Relaxed surfaces of CaSn4Te5 (I4/m)

Miller indices refer to the conventional cell with roughly a = 10.0 Å, c = 6.3 Å. A slab's termination, or an adsorbate's site, needn't be the most stable one. Unless it was free, the lattice is the bulk crystal's, which may come from another functional.

A (310) slab (4 Ca, 16 Sn and 20 Te atoms), relaxed in r2SCAN+rVV10:
40
Lattice="6.3394 0 0 3.1697 15.8776 0 0 0 24.5925" pbc="T T F"
Te 3.185 6.371 7.485
Te 6.346 9.553 7.499
Te 3.16 12.719 7.502
Te 6.329 3.19 7.559
Te 6.359 15.843 7.556
Sn 6.219 0.003 7.742
Sn 3.106 3.315 7.732
Sn 6.204 6.35 7.692
Sn 3.083 9.477 7.713
Ca 6.337 12.702 7.673
Sn 6.306 3.231 10.502
Sn 6.304 9.587 10.484
Sn 3.154 12.717 10.506
Sn 6.314 15.796 10.504
Ca 3.168 6.356 10.599
Te 3.172 9.53 10.645
Te 0.018 0.002 10.697
Te 3.175 3.195 10.657
Te 6.328 6.377 10.652
Te 6.352 12.703 10.738
Te 6.334 3.156 13.935
Te 3.152 6.349 13.896
Te 6.327 9.525 13.854
Te 3.168 12.699 13.948
Te 6.351 15.852 13.941
Ca 3.172 15.873 13.994
Sn 3.203 3.12 14.091
Sn 6.364 6.433 14.088
Sn 3.185 9.511 14.086
Sn 6.375 12.642 14.108
Sn 3.306 0.001 16.9
Sn 6.403 3.036 16.861
Sn 3.29 6.348 16.851
Ca 6.342 9.526 16.919
Sn 3.256 12.752 16.879
Te 3.18 3.161 17.033
Te 6.32 6.386 17.037
Te 3.18 9.51 17.091
Te 6.333 12.676 17.094
Te 9.494 15.858 17.108

A (001) slab (4 Ca, 16 Sn and 20 Te atoms), relaxed in r2SCAN+rVV10:
40
Lattice="10.0418 0 0 0 10.0418 0 0 0 24.5292" pbc="T T F"
Te 0 0 7.408
Te 4.031 2.049 7.498
Te 7.993 4.031 7.498
Te 2.049 6.011 7.498
Te 6.011 7.993 7.498
Sn 7.096 1.041 7.662
Sn 1.041 2.945 7.662
Ca 5.021 5.021 7.704
Sn 9 7.096 7.662
Sn 2.945 9 7.662
Ca 0 0 10.541
Sn 4 2.034 10.463
Sn 8.008 4 10.463
Sn 2.034 6.042 10.463
Sn 6.042 8.008 10.463
Te 7.036 0.991 10.6
Te 0.991 3.006 10.6
Te 9.05 7.036 10.6
Te 3.006 9.05 10.6
Te 5.021 5.021 10.776
Te 0 0 13.753
Te 4.03 2.015 13.929
Te 8.027 4.03 13.929
Te 2.015 6.012 13.929
Te 6.012 8.027 13.929
Ca 5.021 5.021 13.989
Sn 7.055 1.021 14.066
Sn 1.021 2.987 14.066
Sn 9.021 7.055 14.066
Sn 2.987 9.021 14.066
Ca 0 0 16.825
Sn 3.979 2.076 16.867
Sn 7.966 3.979 16.867
Sn 2.076 6.062 16.867
Sn 6.062 7.966 16.867
Te 7.07 0.99 17.031
Te 0.99 2.972 17.031
Te 9.052 7.07 17.031
Te 2.972 9.052 17.031
Te 5.021 5.021 17.121

A (110) slab (2 Ca, 8 Sn and 10 Te atoms), relaxed in r2SCAN+rVV10:
20
Lattice="6.3394 0 0 3.1697 7.1007 0 0 0 27.8255" pbc="T T F"
Te 3.17 1.336 7.529
Sn 6.339 1.411 7.835
Sn 3.17 3.855 8.912
Te 6.339 4.128 8.902
Ca 6.339 7.066 10.317
Te 3.17 7.085 10.43
Te 3.17 2.824 11.731
Sn 6.339 2.814 11.691
Te 6.339 5.681 13.218
Sn 3.17 5.776 13.33
Sn 3.17 1.325 14.495
Te 6.339 1.419 14.608
Te 3.17 4.277 16.095
Sn 6.339 4.287 16.135
Te 3.17 0.016 17.395
Ca 6.339 0.034 17.509
Te 6.339 2.973 18.923
Sn 3.17 3.245 18.914
Sn 6.339 5.69 19.991
Te 3.17 5.765 20.296

A (112) slab (4 Ca, 16 Sn and 20 Te atoms), relaxed in r2SCAN+rVV10:
40
Lattice="7.776 0 0 0 14.2013 0 0 0 27.1667" pbc="T T F"
Sn 4.027 1.329 7.843
Te 5.108 12.843 8.154
Te 6.418 2.822 8.645
Sn 6.616 9.873 8.943
Te 0.024 7.125 9.161
Ca 7.599 0.034 9.387
Te 1.235 11.413 9.788
Sn 1.263 4.286 9.949
Te 2.548 1.401 10.405
Sn 2.41 8.401 10.353
Te 3.894 5.654 10.909
Sn 3.998 12.78 10.893
Sn 5.28 2.873 11.376
Te 5.247 9.969 11.533
Ca 6.522 7.096 11.996
Te 6.444 0.002 12.243
Te 0.036 4.258 12.607
Sn 0.033 11.365 12.558
Te 1.343 8.509 13.113
Sn 1.236 1.364 13.538
Sn 2.664 5.736 13.628
Te 2.557 12.793 14.054
Te 3.863 2.842 14.56
Sn 3.866 9.937 14.609
Te 5.232 7.099 14.924
Ca 5.153 0.005 15.17
Te 6.429 11.333 15.633
Sn 6.395 4.228 15.791
Te 0.006 1.447 16.258
Sn 7.677 8.522 16.274
Te 1.352 5.7 16.762
Sn 1.49 12.901 16.814
Sn 2.637 2.815 17.217
Te 2.665 9.889 17.378
Ca 4.077 7.067 17.78
Te 3.876 14.177 18.006
Sn 5.06 11.429 18.223
Te 5.257 4.279 18.522
Te 6.568 8.459 19.013
Sn 7.648 5.772 19.323
